Relaxed point defects in Ag2HgGeTe2S2 (C2)

Each is one defect in a periodic cell, named by the atoms that it adds and removes. Nearby atoms may have rearranged, and its site needn't be the most stable one. Unless it was free, the lattice is the bulk crystal's, which may come from another functional.

One interstitial H atom (Ag12Ge6HHg6S12Te12, charge +1), loosely relaxed in HSE06:
49
Lattice="4.1327 -8.8929 5.4029 4.1327 8.8929 5.4029 -5.0205 0 10.7058" pbc="T T T"
S 0.488 -1.467 1.926
Ag 1.597 -2.872 3.667
Ag 1.783 3.241 3.683
Te -0.27 1.328 4.416
Hg 4.005 -0.217 5.471
Hg 4.069 5.619 5.46
Te 1.804 -1.746 6.199
Te 1.837 4.199 6.279
H 4.999 -3.612 6.628
Ag -0.09 0.23 6.942
S 4.396 -4.595 7.314
S -1.982 -1.478 7.276
S 4.639 1.53 7.304
Ge 2.72 -3.201 8.112
Ge 2.858 2.627 8.078
Ge 2.859 8.555 8.092
Ag -0.844 2.877 8.749
S 1.054 -4.44 8.844
S 1.166 1.383 8.795
Ag 5.811 0.152 9.013
Ag -0.875 -2.788 9.096
Te 3.844 -1.7 9.888
Te -2.806 1.223 9.881
Te 3.842 4.139 9.931
Hg 1.645 -6.215 10.8
Hg 1.637 5.604 10.807
Hg 1.655 -0.274 10.87
Te -0.498 3.899 11.435
Te -0.581 -1.734 11.641
Te 5.926 1.132 11.635
Ag -2.55 0.113 12.42
Ag 4.068 -2.715 12.457
Ag 4.061 3.083 12.482
S 2.144 -4.384 12.685
S 2.163 1.415 12.826
Ge 0.409 8.571 13.438
Ge 0.35 -3.321 13.463
Ge 0.388 2.587 13.483
S -1.439 -4.466 14.152
S -1.415 1.486 14.181
S 5.269 -1.508 14.276
Ag 3.213 -0.051 14.58
Te 1.274 4.245 15.251
Te 1.166 -1.791 15.395
Hg -1.094 -6.471 15.799
Te 3.576 1.22 17.006
Ag 2.351 -2.799 17.64
Ag 1.614 3.096 17.721
S 2.764 -1.439 19.597

One interstitial H atom (Ag12Ge6HHg6S12Te12, atomic moments summing to 0.7 μB), loosely relaxed in HSE06:
49
Lattice="4.1327 -8.8929 5.4029 4.1327 8.8929 5.4029 -5.0205 0 10.7058" pbc="T T T"
S 0.486 -1.462 1.915
Ag 1.589 -2.863 3.653
Ag 1.791 3.264 3.681
Te -0.242 1.32 4.403
Hg 3.883 -6.474 5.077
Hg 4.076 5.624 5.445
Hg 4.001 -0.226 5.47
Te 1.801 -1.75 6.207
Te 1.838 4.218 6.278
H 5.025 -3.654 6.602
Ag -0.092 0.245 6.952
S 4.391 -4.618 7.306
S -1.978 -1.473 7.272
S 4.641 1.533 7.296
Ge 2.712 -3.218 8.119
Ge 2.862 2.634 8.071
Ge 2.849 8.539 8.101
Ag -0.876 2.882 8.749
S 1.154 1.412 8.796
S 1.044 -4.446 8.868
Ag 5.808 0.157 9.007
Ag -0.879 -2.788 9.089
Te 3.864 -1.714 9.87
Te -2.813 1.218 9.89
Te 3.849 4.136 9.937
Hg 1.673 -6.226 10.806
Hg 1.677 -0.251 10.839
Hg 1.629 5.585 10.81
Te -0.514 3.891 11.457
Te -0.562 -1.706 11.617
Te 5.891 1.097 11.659
Ag -2.539 0.102 12.435
Ag 4.064 -2.703 12.462
Ag 4.079 3.085 12.498
S 2.149 -4.374 12.669
S 2.175 1.425 12.826
Ge 0.341 -3.312 13.441
Ge 0.416 8.575 13.441
Ge 0.39 2.578 13.496
S -1.449 -4.452 14.157
S -1.427 1.491 14.194
S 5.26 -1.528 14.298
Ag 3.211 -0.053 14.574
Te 1.285 4.242 15.253
Te 1.165 -1.783 15.393
Te 3.587 1.227 17.01
Ag 2.349 -2.799 17.648
Ag 1.622 3.094 17.737
S 2.765 -1.428 19.604

One interstitial H atom (Ag12Ge6HHg6S12Te12, charge -1), relaxed in HSE06:
49
Lattice="4.1327 -8.8929 5.4029 4.1327 8.8929 5.4029 -5.0205 0 10.7058" pbc="T T T"
S 0.511 -1.427 1.92
Ag 1.761 2.857 3.455
Ag 1.725 -2.613 3.768
Te -0.43 1.297 4.496
Hg 4.113 -6.104 5.433
Hg 3.998 -0.501 5.507
Hg 4.136 5.63 5.474
Te 1.934 4.094 6.122
Te 1.974 -2.026 6.412
Ag 0.227 0.005 6.856
S -2.003 -1.384 7.247
S 4.6 1.506 7.299
S 4.701 -4.407 7.373
Ge 2.857 2.657 8.072
Ge 2.866 8.585 8.07
S 1.054 1.519 8.732
S 0.985 -4.469 8.82
Ge 3.136 -3.846 8.895
Ag -0.828 -2.675 9.031
Ag 5.83 0.169 9.015
Ag -0.851 3.2 8.97
Te -2.827 1.312 9.827
Te 3.848 4.315 9.813
Te 3.77 -1.565 9.926
H 3.593 -4.735 10.066
Hg 1.294 -6.31 10.625
Hg 1.498 -0.176 10.731
Hg 1.631 5.685 10.8
Te -0.641 -1.708 11.61
Te 6.072 1.224 11.587
Te -0.592 4.196 11.57
Ag 4.186 -2.854 12.346
Ag 4.156 3.145 12.279
Ag -2.574 0.246 12.373
S 2.088 -4.443 12.572
S 2.165 1.563 12.655
Ge 0.384 -3.296 13.402
Ge 0.389 2.665 13.429
Ge 0.347 8.572 13.453
S -1.411 -4.401 14.133
S 5.249 -1.485 14.179
S -1.26 1.395 14.188
Ag 3.297 0.12 14.363
Te 1.334 -1.72 15.223
Te 1.36 4.26 15.237
Te 3.347 1.105 17.02
Ag 1.621 -2.765 17.776
Ag 1.528 3.151 17.785
S 2.743 -1.49 19.611
